Relaxed crystal structures

Mg2Cd2O3(OH)2 (P-3m1), relaxed in r2SCAN+rVV10:
{"group": "P-3m1", "cell": {"a": 3.168, "c": 12.599}, "sites": [["Mg", "2c", 0, 0, 0.3191], ["Cd", "2d", "1/3", "2/3", 0.1125], ["O", "1a", 0, 0, 0], ["O", "2d", "1/3", "2/3", 0.3999], ["O", "2d", "1/3", "2/3", 0.7719], ["H", "2d", "1/3", "2/3", 0.4763]]}

Mg8O7(OH)2 (R-3m), relaxed in r2SCAN+rVV10:
{"group": "R-3m", "cell": {"a": 2.991, "c": 64.838}, "sites": [["O", "3a", 0, 0, 0], ["Mg", "6c", 0, 0, 0.352], ["O", "6c", 0, 0, 0.7039], ["Mg", "6c", 0, 0, 0.0559], ["O", "6c", 0, 0, 0.4078], ["Mg", "6c", 0, 0, 0.7598], ["O", "6c", 0, 0, 0.1118], ["Mg", "6c", 0, 0, 0.4639], ["O", "6c", 0, 0, 0.8136], ["H", "6c", 0, 0, 0.8284]]}

Mg8O7(OH)2 (P-1), relaxed in r2SCAN+rVV10:
{"group": "P-1", "cell": {"a": 2.966, "b": 7.857, "c": 7.904, "alpha": 105.93, "beta": 79.63, "gamma": 78.21}, "sites": [["Mg", "2i", 0.8961, 0.3385, 0.8865], ["Mg", "2i", 0.7799, 0.6721, 0.7722], ["Mg", "2i", 0.6675, -0.0065, 0.6639], ["Mg", "2i", 0.5564, 0.3343, 0.5572], ["O", "2i", 0.4703, 0.1752, 0.9434], ["O", "2i", 0.328, 0.5022, 0.8359], ["O", "2i", 0.2281, 0.8284, 0.7115], ["O", "2i", 0.1118, 0.168, 0.6171], ["O", "1g", 0, 0.5, 0.5], ["H", "2i", 0.6836, 0.0803, -0.0306]]}

Mg8O7(OH)2 (P-1), relaxed in r2SCAN+rVV10:
{"group": "P-1", "cell": {"a": 5.186, "b": 5.189, "c": 7.771, "alpha": 88.98, "beta": 108.52, "gamma": 120.28}, "sites": [["Mg", "2i", 0.4584, 0.5674, 0.6732], ["Mg", "2i", 0.9036, 0.1301, 0.3372], ["Mg", "2i", 0.3131, 0.6876, 0], ["Mg", "2i", 0.7612, 0.2116, 0.6643], ["O", "2i", 0.2172, 0.2716, 0.837], ["O", "2i", 0.6731, 0.8357, 0.5013], ["O", "2i", 0.1294, 0.417, 0.1739], ["O", "2i", 0.4743, 0.0705, 0.1743], ["O", "1g", 0, 0.5, 0.5], ["H", "2i", 0.1473, 0.1694, 0.934]]}

Mg8O7F2 (P-1), relaxed in r2SCAN+rVV10:
{"group": "P-1", "cell": {"a": 5.161, "b": 5.182, "c": 7.8, "alpha": 88.88, "beta": 108.68, "gamma": 120.05}, "sites": [["Mg", "2i", 0.4633, 0.5742, 0.6737], ["Mg", "2i", 0.9078, 0.1367, 0.3383], ["Mg", "2i", 0.3109, 0.6915, 0.0005], ["Mg", "2i", 0.7578, 0.2081, 0.6649], ["F", "2i", 0.2329, 0.2899, 0.827], ["O", "2i", 0.6782, 0.8409, 0.5056], ["O", "2i", 0.1328, 0.4279, 0.1772], ["O", "2i", 0.4842, 0.0712, 0.1767], ["O", "1g", 0, 0.5, 0.5]]}

Mg8O7(OH)2 (C2/m), relaxed in r2SCAN+rVV10:
{"group": "I2/m", "cell": {"a": 8.86, "b": 12.776, "c": 2.966, "beta": 90.91}, "sites": [["Mg", "4i", 0.3357, 0, -0.0115], ["Mg", "8j", 0.1618, 0.1694, 0.502], ["Mg", "4g", 0, 0.3343, 0], ["O", "4i", 0.1723, 0, 0.4711], ["O", "2b", 0, 0.5, 0], ["O", "4g", 0, 0.1744, 0], ["O", "8j", 0.331, 0.1633, -0.0047], ["H", "4i", 0.08, 0, 0.2923]]}

Mg8O7(OH)2 (P-1), relaxed in r2SCAN+rVV10:
{"group": "P-1", "cell": {"a": 2.965, "b": 5.16, "c": 11.606, "alpha": 85.28, "beta": 83.12, "gamma": 72.7}, "sites": [["Mg", "2i", 0.7895, 0.5696, 0.8823], ["Mg", "2i", 0.5648, 0.102, 0.7755], ["Mg", "2i", 0.3414, 0.6632, 0.6642], ["Mg", "2i", 0.1135, 0.2201, 0.5555], ["O", "2i", 0.4094, 0.2955, 0.9417], ["O", "2i", 0.1807, 0.8262, 0.8271], ["O", "2i", 0.9552, 0.3834, 0.7218], ["O", "2i", 0.727, 0.9423, 0.6093], ["O", "1h", 0.5, 0.5, 0.5], ["H", "2i", 0.6486, 0.1428, 0.9729]]}

Mg8O7(OH)2 (Cm), relaxed in r2SCAN+rVV10:
{"group": "Im", "cell": {"a": 8.852, "b": 2.996, "c": 12.647, "beta": 89}, "sites": [["Mg", "2a", 0.325, 0, 0], ["Mg", "2a", 0.6679, 0, -0.0019], ["Mg", "2a", -0.001, 0, 0.3384], ["Mg", "2a", 0.3391, 0, 0.3295], ["Mg", "2a", 0.6531, 0, 0.3458], ["Mg", "2a", 0.0024, 0, 0.6648], ["Mg", "2a", 0.3225, 0, 0.6702], ["Mg", "2a", 0.6785, 0, 0.6648], ["O", "2a", -0.0008, 0, 0.1628], ["O", "2a", 0.3343, 0, 0.1653], ["O", "2a", 0.6693, 0, 0.1626], ["O", "2a", 0.0052, 0, 0.4991], ["O", "2a", 0.3302, 0, 0.4998], ["O", "2a", 0.6711, 0, 0.5056], ["O", "2a", -0.0028, 0, 0.8242], ["O", "2a", 0.3356, 0, 0.8316], ["O", "2a", 0.6651, 0, 0.8304], ["H", "2a", 0.4411, 0, 0.4933], ["H", "2a", 0.0256, 0, 0.0869]]}

Mg8O7(OH)2 (P-1), relaxed in r2SCAN+rVV10:
{"group": "P-1", "cell": {"a": 2.966, "b": 7.293, "c": 7.888, "alpha": 88.88, "beta": 79.76, "gamma": 89.33}, "sites": [["Mg", "2i", 0.1237, 0.3381, 0.7754], ["Mg", "2i", 0.2225, 0.6681, 0.5525], ["Mg", "2i", 0.3344, 0.0072, 0.3327], ["Mg", "2i", 0.4358, 0.3314, 0.1175], ["O", "2i", 0.587, 0.1745, 0.8859], ["O", "2i", 0.6698, 0.4966, 0.6658], ["O", "2i", 0.7756, 0.8334, 0.4384], ["O", "2i", 0.8827, 0.1743, 0.2315], ["O", "1c", 0, 0.5, 0], ["H", "2i", 0.7326, 0.0837, 0.9497]]}
